Relaxed crystal structures

Cs3Rb(SeO3)2 (P-3m1), relaxed in r2SCAN+rVV10:
{"group": "P-3m1", "cell": {"a": 6.447, "c": 7.745}, "sites": [["Cs", "1a", 0, 0, 0], ["Cs", "2d", "1/3", "2/3", 0.3447], ["Rb", "1b", 0, 0, 0.5], ["Se", "2d", "1/3", "2/3", 0.8143], ["O", "6i", 0.1959, 0.8041, 0.7212]]}

Cs2GeO2Se (Pbcm), relaxed in r2SCAN+rVV10:
{"group": "Pbcm", "cell": {"a": 8.682, "b": 13.026, "c": 5.734}, "sites": [["Cs", "4d", 0.0422, 0.0889, 0.25], ["Cs", "4d", 0.3292, 0.8525, 0.25], ["Ge", "4d", 0.2146, 0.3204, 0.25], ["O", "4c", 0.2893, 0.25, 0], ["O", "4d", 0.0162, 0.3253, 0.25], ["Se", "4d", 0.3264, 0.482, 0.25]]}

RbY(SeO3)2 (Pnma), relaxed in r2SCAN+rVV10:
{"group": "Pnma", "cell": {"a": 13.539, "b": 5.805, "c": 8.523}, "sites": [["Rb", "4c", 0.1355, 0.25, -0.0035], ["Y", "4c", 0.406, 0.25, 0.2011], ["Se", "4c", 0.2004, 0.25, 0.4925], ["Se", "4c", 0.43, 0.25, 0.782], ["O", "4c", 0.3207, 0.25, 0.4315], ["O", "4c", 0.4759, 0.25, 0.9664], ["O", "8d", 0.0092, 0.5216, 0.2023], ["O", "8d", 0.2011, 0.023, 0.6181]]}

Cs2GeO2Se (P21/m), relaxed in r2SCAN+rVV10:
{"group": "P2_1/m", "cell": {"a": 11.294, "b": 5.612, "c": 12.17, "beta": 114.11}, "sites": [["Cs", "2e", 0.0758, 0.25, 0.114], ["Cs", "2e", 0.1887, 0.25, 0.8029], ["Cs", "2e", 0.3645, 0.25, 0.5174], ["Cs", "2e", 0.581, 0.25, 0.9565], ["Ge", "2e", 0.4214, 0.25, 0.2124], ["Ge", "2e", 0.7319, 0.25, 0.7624], ["O", "2e", 0.334, 0.25, 0.0587], ["O", "2e", 0.8218, 0.25, 0.9154], ["O", "4f", 0.381, 0.5003, 0.284], ["Se", "2e", 0.6445, 0.25, 0.2723], ["Se", "2e", 0.8493, 0.25, 0.647]]}
